Relaxed surfaces of In2SnZnN4 (Pmn21)

Miller indices refer to the conventional cell with roughly a = 6.9 Å, b = 6.0 Å, c = 5.6 Å. A slab's termination, or an adsorbate's site, needn't be the most stable one. Unless it was free, the lattice is the bulk crystal's, which may come from another functional.

A (110) slab with O added as an adsorbate (8 In, 16 N, 1 O, 4 Sn and 4 Zn atoms), relaxed in r2SCAN+rVV10 with the first 18 atoms held:
33
Lattice="5.5825 0 0 0 9.1282 0 0 0 22.6069" pbc="T T F"
N 0.822 2.005 5.908
Zn 2.688 1.764 6.24
N 3.44 9.096 6.3
In 5.487 0.22 6.406
N 0.665 5.19 7.052
In 2.724 5.142 7.245
N 3.566 3.22 7.334
Sn 0.063 3.259 7.314
Sn 2.82 8.473 8.142
N 0.755 8.505 8.193
In 0.034 6.535 8.566
N 3.462 6.556 8.619
N 0.653 2.573 9.248
In 2.828 2.576 9.327
N 3.569 0.593 9.617
Zn 0.027 0.657 9.629
N 0.778 5.932 10.49
Zn 2.818 5.868 10.478
In 0.055 3.922 10.81
N 3.457 3.935 10.87
N 0.643 0.008 11.484
In 2.816 9.09 11.498
N 3.548 7.151 11.911
Sn 0.034 7.203 11.952
N 0.764 3.298 12.796
Sn 2.857 3.359 12.812
N 3.405 1.323 13.091
In 0.238 1.258 13.187
In 2.695 6.418 13.747
N 0.634 6.592 13.805
Zn 5.491 4.785 13.87
O 2.387 0.795 13.993
N 3.614 4.604 14.213

A (110) slab with O added as an adsorbate (8 In, 16 N, 1 O, 4 Sn and 4 Zn atoms, net moment 0.3 μB), relaxed in r2SCAN+rVV10 with the first 18 atoms held:
33
Lattice="5.5825 0 0 0 9.1282 0 0 0 22.6069" pbc="T T F"
N 0.822 2.005 5.908
Zn 2.688 1.764 6.24
N 3.44 9.096 6.3
In 5.487 0.22 6.406
N 0.665 5.19 7.052
In 2.724 5.142 7.245
N 3.566 3.22 7.334
Sn 0.063 3.259 7.314
Sn 2.82 8.473 8.142
N 0.755 8.505 8.193
In 0.034 6.535 8.566
N 3.462 6.556 8.619
N 0.653 2.573 9.248
In 2.828 2.576 9.327
N 3.569 0.593 9.617
Zn 0.027 0.657 9.629
N 0.778 5.932 10.49
Zn 2.818 5.868 10.478
In 0.005 3.94 10.783
N 3.413 3.951 10.884
N 0.688 0.019 11.451
In 2.838 9.111 11.536
Sn 0.061 7.236 11.896
N 3.582 7.133 11.953
Sn 2.781 3.243 12.791
N 0.7 3.301 12.803
In 5.493 1.328 12.908
N 3.426 1.323 13.06
In 2.931 6.354 13.844
N 0.866 7.002 13.817
Zn 5.317 4.416 14.067
N 3.42 4.401 14.31
O 5.527 6.29 14.594

A (110) slab with O added as an adsorbate (8 In, 16 N, 1 O, 4 Sn and 4 Zn atoms, net moment 0.3 μB), relaxed in r2SCAN+rVV10 with the first 18 atoms held:
33
Lattice="5.5825 0 0 0 9.1282 0 0 0 22.6069" pbc="T T F"
N 0.822 2.005 5.908
Zn 2.688 1.764 6.24
N 3.44 9.096 6.3
In 5.487 0.22 6.406
N 0.665 5.19 7.052
In 2.724 5.142 7.245
N 3.566 3.22 7.334
Sn 0.063 3.259 7.314
Sn 2.82 8.473 8.142
N 0.755 8.505 8.193
In 0.034 6.535 8.566
N 3.462 6.556 8.619
N 0.653 2.573 9.248
In 2.828 2.576 9.327
N 3.569 0.593 9.617
Zn 0.027 0.657 9.629
N 0.778 5.932 10.49
Zn 2.818 5.868 10.478
In 0.041 3.949 10.768
N 3.451 3.969 10.855
N 0.669 9.099 11.501
In 2.827 9.104 11.534
N 3.549 7.118 11.937
Sn 0.04 7.175 11.963
Sn 2.836 3.275 12.744
N 0.746 3.289 12.795
In 5.497 1.35 12.903
N 3.428 1.349 13.052
N 0.669 6.574 13.818
Zn 0.066 4.775 13.873
In 2.77 6.529 13.87
N 3.699 4.524 14.369
O 3.528 3.923 15.497

A (110) slab with O added as an adsorbate (8 In, 16 N, 1 O, 4 Sn and 4 Zn atoms), relaxed in r2SCAN+rVV10 with the first 18 atoms held:
33
Lattice="5.5825 0 0 0 9.1282 0 0 0 22.6069" pbc="T T F"
N 0.822 2.005 5.908
Zn 2.688 1.764 6.24
N 3.44 9.096 6.3
In 5.487 0.22 6.406
N 0.665 5.19 7.052
In 2.724 5.142 7.245
N 3.566 3.22 7.334
Sn 0.063 3.259 7.314
Sn 2.82 8.473 8.142
N 0.755 8.505 8.193
In 0.034 6.535 8.566
N 3.462 6.556 8.619
N 0.653 2.573 9.248
In 2.828 2.576 9.327
N 3.569 0.593 9.617
Zn 0.027 0.657 9.629
N 0.778 5.932 10.49
Zn 2.818 5.868 10.478
In 0.023 3.96 10.757
N 3.457 3.957 10.855
In 2.82 0 11.538
N 0.671 9.044 11.499
N 3.51 7.143 11.914
Sn 5.569 7.143 11.961
N 0.949 3.122 12.534
Sn 2.989 3.248 12.81
In 5.553 1.232 12.986
N 3.493 1.299 13.072
In 2.601 6.313 13.667
N 0.571 6.601 13.842
O 0.512 3.094 14.013
Zn 5.342 4.913 14.231
N 3.477 4.557 14.273

A (110) slab with O added as an adsorbate (8 In, 16 N, 1 O, 4 Sn and 4 Zn atoms), relaxed in r2SCAN+rVV10 with the first 18 atoms held:
33
Lattice="5.5825 0 0 0 9.1282 0 0 0 22.6069" pbc="T T F"
N 0.822 2.005 5.908
Zn 2.688 1.764 6.24
N 3.44 9.096 6.3
In 5.487 0.22 6.406
N 0.665 5.19 7.052
In 2.724 5.142 7.245
N 3.566 3.22 7.334
Sn 0.063 3.259 7.314
Sn 2.82 8.473 8.142
N 0.755 8.505 8.193
In 0.034 6.535 8.566
N 3.462 6.556 8.619
N 0.653 2.573 9.248
In 2.828 2.576 9.327
N 3.569 0.593 9.617
Zn 0.027 0.657 9.629
N 0.778 5.932 10.49
Zn 2.818 5.868 10.478
In 0.015 3.952 10.779
N 3.423 3.948 10.891
In 2.835 0 11.529
N 0.683 9.089 11.49
N 3.569 7.161 11.89
Sn 0.05 7.168 11.97
N 0.745 3.302 12.738
Sn 2.812 3.233 12.841
In 5.519 1.371 12.86
N 3.468 1.321 13.057
In 2.741 6.484 13.736
N 0.675 6.549 13.814
Zn 0.101 4.699 14.022
N 3.703 4.671 14.148
O 2.733 3.802 14.887

A (110) slab with S added as an adsorbate (8 In, 16 N, 1 S, 4 Sn and 4 Zn atoms), relaxed in r2SCAN+rVV10 with the first 18 atoms held:
33
Lattice="5.5825 0 0 0 9.1282 0 0 0 22.6069" pbc="T T F"
N 0.822 2.005 5.908
Zn 2.688 1.764 6.24
N 3.44 9.096 6.3
In 5.487 0.22 6.406
N 0.665 5.19 7.052
In 2.724 5.142 7.245
N 3.566 3.22 7.334
Sn 0.063 3.259 7.314
Sn 2.82 8.473 8.142
N 0.755 8.505 8.193
In 0.034 6.535 8.566
N 3.462 6.556 8.619
N 0.653 2.573 9.248
In 2.828 2.576 9.327
N 3.569 0.593 9.617
Zn 0.027 0.657 9.629
N 0.778 5.932 10.49
Zn 2.818 5.868 10.478
In 0.026 3.906 10.816
N 3.432 3.967 10.857
N 0.662 0.049 11.496
In 2.82 0.08 11.557
N 3.529 7.199 11.847
Sn 0.013 7.26 11.825
N 0.745 3.286 12.831
Sn 2.836 3.356 12.815
In 5.504 1.26 13.118
N 3.418 1.426 13.079
Zn 5.486 4.759 13.84
N 0.693 6.691 13.776
In 2.959 6.638 13.858
N 3.603 4.679 14.159
S 5.299 7.861 14.727

A (110) slab with S added as an adsorbate (8 In, 16 N, 1 S, 4 Sn and 4 Zn atoms), relaxed in r2SCAN+rVV10 with the first 18 atoms held:
33
Lattice="5.5825 0 0 0 9.1282 0 0 0 22.6069" pbc="T T F"
N 0.822 2.005 5.908
Zn 2.688 1.764 6.24
N 3.44 9.096 6.3
In 5.487 0.22 6.406
N 0.665 5.19 7.052
In 2.724 5.142 7.245
N 3.566 3.22 7.334
Sn 0.063 3.259 7.314
Sn 2.82 8.473 8.142
N 0.755 8.505 8.193
In 0.034 6.535 8.566
N 3.462 6.556 8.619
N 0.653 2.573 9.248
In 2.828 2.576 9.327
N 3.569 0.593 9.617
Zn 0.027 0.657 9.629
N 0.778 5.932 10.49
Zn 2.818 5.868 10.478
In 5.574 3.943 10.796
N 3.401 3.95 10.864
N 0.691 0.021 11.416
In 2.838 9.093 11.54
N 3.616 7.126 11.92
Sn 0.092 7.24 11.913
Sn 2.749 3.248 12.776
N 0.662 3.304 12.809
In 5.482 1.324 12.873
N 3.417 1.329 13.035
N 0.989 7.248 13.797
In 3.01 6.449 13.889
Zn 5.306 4.418 14.143
N 3.383 4.428 14.239
S 5.535 6.551 15.022

A (110) slab (8 In, 16 N, 4 Sn and 4 Zn atoms), relaxed in r2SCAN+rVV10 with the first 18 atoms held:
32
Lattice="5.5825 0 0 0 9.1282 0 0 0 22.6069" pbc="T T F"
N 0.822 2.005 5.908
Zn 2.688 1.764 6.24
N 3.44 9.096 6.3
In 5.487 0.22 6.406
N 0.665 5.19 7.052
In 2.724 5.142 7.245
N 3.566 3.22 7.334
Sn 0.063 3.259 7.314
Sn 2.82 8.473 8.142
N 0.755 8.505 8.193
In 0.034 6.535 8.566
N 3.462 6.556 8.619
N 0.653 2.573 9.248
In 2.828 2.576 9.327
N 3.569 0.593 9.617
Zn 0.027 0.657 9.629
N 0.778 5.932 10.49
Zn 2.818 5.868 10.478
In 0.037 3.949 10.781
N 3.444 3.95 10.859
N 0.671 9.097 11.488
In 2.826 9.118 11.541
N 3.545 7.148 11.914
Sn 0.028 7.18 11.964
N 0.776 3.304 12.774
Sn 2.855 3.265 12.793
In 5.515 1.383 12.861
N 3.456 1.334 13.057
In 2.695 6.303 13.699
N 0.648 6.558 13.807
Zn 5.48 4.76 13.868
N 3.614 4.519 14.2

A (110) slab (8 In, 16 N, 4 Sn and 4 Zn atoms), relaxed in HSE06+D4 with the first 18 atoms held:
32
Lattice="5.5825 0 0 0 9.1282 0 0 0 22.6069" pbc="T T F"
N 0.822 2.005 5.908
Zn 2.688 1.764 6.24
N 3.44 9.096 6.3
In 5.487 0.22 6.406
N 0.665 5.19 7.052
In 2.724 5.142 7.245
N 3.566 3.22 7.334
Sn 0.063 3.259 7.314
Sn 2.82 8.473 8.142
N 0.755 8.505 8.193
In 0.034 6.535 8.566
N 3.462 6.556 8.619
N 0.653 2.573 9.248
In 2.828 2.576 9.327
N 3.569 0.593 9.617
Zn 0.027 0.657 9.629
N 0.778 5.932 10.49
Zn 2.818 5.868 10.478
N 3.455 3.945 10.837
In 0.037 3.957 10.756
N 0.681 9.084 11.485
In 2.825 9.11 11.524
Sn 0.03 7.18 11.947
N 3.558 7.159 11.903
N 0.787 3.292 12.723
Sn 2.857 3.259 12.749
In 5.514 1.393 12.8
N 3.472 1.343 12.999
In 2.697 6.286 13.649
Zn 5.489 4.744 13.836
N 0.668 6.542 13.762
N 3.611 4.514 14.137

A (110) slab with O added as an adsorbate (8 In, 16 N, 1 O, 4 Sn and 4 Zn atoms), relaxed in HSE06+D4 with the first 18 atoms held:
33
Lattice="5.5825 0 0 0 9.1282 0 0 0 22.6069" pbc="T T F"
N 0.822 2.005 5.908
Zn 2.688 1.764 6.24
N 3.44 9.096 6.3
In 5.487 0.22 6.406
N 0.665 5.19 7.052
In 2.724 5.142 7.245
N 3.566 3.22 7.334
Sn 0.063 3.259 7.314
Sn 2.82 8.473 8.142
N 0.755 8.505 8.193
In 0.034 6.535 8.566
N 3.462 6.556 8.619
N 0.653 2.573 9.248
In 2.828 2.576 9.327
N 3.569 0.593 9.617
Zn 0.027 0.657 9.629
N 0.778 5.932 10.49
Zn 2.818 5.868 10.478
N 3.425 3.944 10.848
In 0.006 3.954 10.765
N 0.704 0.004 11.427
In 2.841 9.086 11.524
N 3.614 7.136 11.925
Sn 0.082 7.233 11.907
Sn 2.783 3.238 12.745
N 0.709 3.288 12.749
In 5.493 1.341 12.817
N 3.449 1.337 12.98
In 2.896 6.341 13.789
N 0.895 7.073 13.786
Zn 5.332 4.445 14.031
N 3.418 4.404 14.225
O 5.53 6.291 14.528

A (110) slab with O added as an adsorbate (8 In, 16 N, 1 O, 4 Sn and 4 Zn atoms), relaxed in HSE06+D4 with the first 18 atoms held:
33
Lattice="5.5825 0 0 0 9.1282 0 0 0 22.6069" pbc="T T F"
N 0.822 2.005 5.908
Zn 2.688 1.764 6.24
N 3.44 9.096 6.3
In 5.487 0.22 6.406
N 0.665 5.19 7.052
In 2.724 5.142 7.245
N 3.566 3.22 7.334
Sn 0.063 3.259 7.314
Sn 2.82 8.473 8.142
N 0.755 8.505 8.193
In 0.034 6.535 8.566
N 3.462 6.556 8.619
N 0.653 2.573 9.248
In 2.828 2.576 9.327
N 3.569 0.593 9.617
Zn 0.027 0.657 9.629
N 0.778 5.932 10.49
Zn 2.818 5.868 10.478
In 0.054 3.931 10.782
N 3.467 3.931 10.844
N 0.657 9.117 11.476
In 2.82 9.085 11.483
Sn 0.036 7.199 11.935
N 3.561 7.162 11.899
N 0.777 3.291 12.742
Sn 2.858 3.347 12.763
N 3.41 1.336 13.039
In 0.251 1.272 13.124
In 2.695 6.383 13.69
Zn 5.498 4.768 13.84
N 0.655 6.574 13.759
O 2.393 0.842 13.955
N 3.61 4.588 14.148

A (110) slab with S added as an adsorbate (8 In, 16 N, 1 S, 4 Sn and 4 Zn atoms), relaxed in HSE06+D4 with the first 18 atoms held:
33
Lattice="5.5825 0 0 0 9.1282 0 0 0 22.6069" pbc="T T F"
N 0.822 2.005 5.908
Zn 2.688 1.764 6.24
N 3.44 9.096 6.3
In 5.487 0.22 6.406
N 0.665 5.19 7.052
In 2.724 5.142 7.245
N 3.566 3.22 7.334
Sn 0.063 3.259 7.314
Sn 2.82 8.473 8.142
N 0.755 8.505 8.193
In 0.034 6.535 8.566
N 3.462 6.556 8.619
N 0.653 2.573 9.248
In 2.828 2.576 9.327
N 3.569 0.593 9.617
Zn 0.027 0.657 9.629
N 0.778 5.932 10.49
Zn 2.818 5.868 10.478
In 0.027 3.916 10.79
N 3.445 3.961 10.833
N 0.68 0.025 11.49
In 2.825 0.063 11.539
N 3.544 7.203 11.836
Sn 0.016 7.255 11.817
N 0.762 3.275 12.782
Sn 2.843 3.346 12.77
In 5.505 1.277 13.038
N 3.44 1.431 13.018
N 0.704 6.678 13.741
Zn 5.5 4.743 13.816
In 2.964 6.612 13.819
N 3.606 4.666 14.095
S 5.292 7.828 14.681
